Relaxed structures: Fm-3m Al(110) on I-42m Cu2ZnSiTe4(110)

9 cells of Al(110) on 2 of Cu2ZnSiTe4(110), with [1-1-4] along [1-10]; the film is strained by −0.2% and −0.7% in the plane and +0.7% along its normal. The learned potential PET-MAD placed the film on the substrate, for up to three pairs of terminations. DFT then relaxed up to 6 Å on each side of the interface, with the rest of the substrate held and the rest of the film rigid, and the same atoms of each slab alone.

The interface (Al81Cu24Si12Te48Zn12), relaxed in r2SCAN+rVV10:
177
Lattice="4.8758 6.8615 0 -9.6558 6.8615 0 0 0 51.2" pbc="T T F"
Te -0.811 0.955 6.508
Te -3.201 7.816 6.508
Cu -5.424 7.353 7.285
Cu 1.842 7.353 7.285
Te -2.169 4.313 8.437
Te -4.559 11.174 8.437
Si -2.458 6.844 8.638
Si 4.808 6.844 8.638
Te -7.256 7.66 8.838
Te 0.009 7.66 8.838
Zn -4.376 3.329 9.304
Zn -6.766 10.19 9.304
Cu -1.341 3.469 10.708
Cu -3.731 10.331 10.708
Te -1.183 0.899 10.773
Te -3.573 7.761 10.773
Cu -5.939 6.872 10.881
Cu 1.326 6.872 10.881
Te 1.147 4.329 10.952
Te -1.243 11.191 10.952
Zn 0 0 12.951
Si -4.828 3.431 12.951
Si 2.438 3.431 12.951
Te -2.396 4.201 12.951
Zn -2.39 6.861 12.951
Te -7.145 7.742 12.951
Te 0.12 7.742 12.951
Te -4.786 11.063 12.951
Te -6.08 4.321 14.988
Te 1.186 4.321 14.988
Te -1.252 0.89 15.124
Cu -1.195 3.431 15.056
Cu -6.023 6.862 15.056
Cu 1.243 6.862 15.056
Te -3.642 7.751 15.124
Cu -3.585 10.292 15.056
Si 0 0 17.16
Zn -4.828 3.431 17.16
Zn 2.438 3.431 17.16
Te -2.318 4.312 17.16
Si -2.39 6.861 17.16
Te -7.224 7.632 17.16
Te 0.042 7.632 17.16
Te -4.708 11.173 17.16
Te -1.252 0.89 19.197
Te -3.642 7.751 19.197
Cu -1.195 3.431 19.265
Te -6.08 4.32 19.332
Te 1.186 4.321 19.332
Cu -6.023 6.862 19.265
Cu 1.243 6.862 19.265
Cu -3.585 10.292 19.265
Zn 0 0 21.369
Si -4.828 3.431 21.369
Si 2.438 3.431 21.369
Te -2.396 4.201 21.369
Zn -2.39 6.861 21.369
Te -7.145 7.742 21.369
Te 0.12 7.742 21.369
Te -4.786 11.063 21.369
Te -6.08 4.32 23.406
Te 1.186 4.321 23.406
Te -1.252 0.89 23.541
Cu -1.195 3.431 23.473
Cu -6.023 6.862 23.473
Cu 1.243 6.862 23.473
Te -3.642 7.751 23.541
Cu -3.585 10.292 23.473
Si 0 0 25.578
Zn -4.828 3.431 25.578
Zn 2.438 3.431 25.578
Te -2.318 4.312 25.578
Si -2.39 6.861 25.578
Te -7.224 7.632 25.578
Te 0.042 7.632 25.578
Te -4.708 11.173 25.578
Te 1.121 4.305 27.607
Te -6.119 4.4 27.577
Te 3.597 7.737 27.622
Te -3.642 7.766 27.638
Cu 1.19 6.839 27.72
Cu -3.608 10.339 27.734
Cu -1.268 3.437 27.759
Cu -6.084 6.952 27.774
Zn -2.034 6.624 29.361
Zn -9.297 6.696 29.377
Si 0.01 10.235 29.514
Si 2.393 3.466 29.628
Te 0.249 7.712 29.923
Te -4.805 11.029 29.927
Te -2.445 4.091 29.983
Te -7.028 7.801 30.001
Te -1.62 10.878 31.328
Te 1.069 4.646 31.404
Cu -2.693 3.397 32.578
Cu -4.416 12.358 32.585
Al -0.336 3.242 33.405
Al 2.864 5.611 33.359
Al -8.544 7.797 33.447
Al -2.017 5.629 33.51
Al -3.574 7.895 33.491
Al 1.401 7.96 33.454
Al -5.132 10.149 33.52
Al -0.22 10.172 33.497
Al -6.867 5.671 33.553
Al 2.069 3.305 34.843
Al 0.451 5.61 34.834
Al -6.034 7.891 34.826
Al -1.096 7.915 34.796
Al -4.429 5.615 34.878
Al -2.719 10.171 34.918
Al -1.181 1.002 34.982
Al -2.733 3.328 35.006
Al -4.381 12.437 35.025
Al -0.348 3.312 36.317
Al -1.968 5.62 36.302
Al 2.863 5.587 36.314
Al -8.409 7.879 36.32
Al -3.572 7.882 36.285
Al 1.266 7.896 36.307
Al -5.174 10.157 36.33
Al -0.307 10.179 36.343
Al -6.826 5.603 36.363
Al 2.061 3.324 37.712
Al -4.38 5.617 37.721
Al 0.449 5.59 37.706
Al -5.994 7.887 37.709
Al -1.147 7.889 37.694
Al -2.749 10.151 37.732
Al -1.179 1.021 37.753
Al -2.775 3.317 37.762
Al -4.358 12.455 37.766
Al -0.361 3.31 39.149
Al -6.809 5.597 39.149
Al -1.966 5.597 39.149
Al 2.878 5.597 39.149
Al -8.413 7.884 39.149
Al -3.57 7.884 39.149
Al 1.274 7.884 39.149
Al -5.173 10.172 39.149
Al -0.33 10.172 39.149
Al -1.18 1.02 40.593
Al -2.784 3.307 40.593
Al 2.06 3.307 40.593
Al -4.388 5.595 40.593
Al 0.456 5.595 40.593
Al -5.992 7.882 40.593
Al -1.148 7.882 40.593
Al -2.752 10.169 40.593
Al -4.356 12.456 40.593
Al -0.36 3.306 41.972
Al -6.807 5.593 41.972
Al -1.964 5.593 41.972
Al 2.88 5.593 41.972
Al -8.412 7.88 41.972
Al -3.568 7.88 41.972
Al 1.276 7.88 41.972
Al -5.172 10.167 41.972
Al -0.328 10.167 41.972
Al -1.177 1.016 43.446
Al -2.781 3.304 43.446
Al 2.063 3.303 43.446
Al -4.385 5.591 43.446
Al 0.459 5.591 43.446
Al -5.989 7.878 43.446
Al -1.145 7.878 43.446
Al -2.749 10.165 43.446
Al -4.353 12.452 43.446
Al -0.354 3.303 44.777
Al -6.802 5.59 44.777
Al -1.958 5.59 44.777
Al 2.885 5.59 44.777
Al -8.406 7.877 44.777
Al -3.562 7.877 44.777
Al 1.281 7.877 44.777
Al -5.167 10.164 44.777
Al -0.323 10.164 44.777

The strained slab of Fm-3m Al(110) alone (Al81), relaxed in r2SCAN+rVV10:
81
Lattice="4.8758 6.8615 0 -9.6558 6.8615 0 0 0 25.6" pbc="T T F"
Al -0.357 3.311 7.156
Al -6.805 5.598 7.156
Al -1.961 5.598 7.156
Al 2.883 5.598 7.155
Al -8.409 7.885 7.156
Al -3.565 7.885 7.156
Al 1.279 7.886 7.156
Al -5.169 10.172 7.156
Al -0.325 10.172 7.156
Al -1.175 1.024 8.531
Al -2.779 3.312 8.531
Al 2.065 3.311 8.531
Al -4.383 5.599 8.531
Al 0.461 5.599 8.531
Al -5.987 7.886 8.531
Al -1.143 7.886 8.531
Al -2.747 10.173 8.531
Al -4.351 12.46 8.531
Al -0.358 3.313 9.968
Al -6.806 5.6 9.968
Al -1.962 5.6 9.968
Al 2.882 5.6 9.968
Al -8.409 7.887 9.968
Al -3.566 7.887 9.968
Al 1.278 7.887 9.968
Al -5.17 10.175 9.968
Al -0.326 10.175 9.968
Al -1.176 1.027 11.36
Al -2.78 3.315 11.36
Al 2.064 3.315 11.36
Al -4.384 5.602 11.36
Al 0.459 5.602 11.36
Al -5.988 7.889 11.36
Al -1.144 7.889 11.36
Al -2.748 10.176 11.36
Al -4.352 12.463 11.36
Al -0.36 3.317 12.792
Al -6.807 5.605 12.792
Al -1.964 5.605 12.792
Al 2.88 5.605 12.792
Al -8.411 7.892 12.792
Al -3.568 7.892 12.792
Al 1.276 7.892 12.792
Al -5.171 10.179 12.792
Al -0.328 10.179 12.792
Al -1.178 1.028 14.236
Al -2.782 3.315 14.236
Al 2.062 3.315 14.236
Al -4.386 5.602 14.236
Al 0.458 5.602 14.236
Al -5.99 7.889 14.236
Al -1.146 7.889 14.236
Al -2.75 10.176 14.236
Al -4.354 12.463 14.236
Al -0.358 3.313 15.615
Al -6.806 5.6 15.615
Al -1.962 5.6 15.615
Al 2.882 5.6 15.615
Al -8.41 7.887 15.615
Al -3.566 7.887 15.615
Al 1.278 7.887 15.615
Al -5.17 10.174 15.615
Al -0.326 10.174 15.615
Al -1.175 1.024 17.089
Al -2.779 3.311 17.089
Al 2.065 3.311 17.089
Al -4.383 5.598 17.089
Al 0.461 5.598 17.089
Al -5.987 7.885 17.089
Al -1.143 7.885 17.089
Al -2.747 10.172 17.089
Al -4.351 12.459 17.089
Al -0.353 3.31 18.42
Al -6.801 5.597 18.42
Al -1.957 5.597 18.42
Al 2.887 5.597 18.42
Al -8.405 7.884 18.42
Al -3.561 7.884 18.42
Al 1.283 7.884 18.42
Al -5.165 10.171 18.42
Al -0.321 10.171 18.42
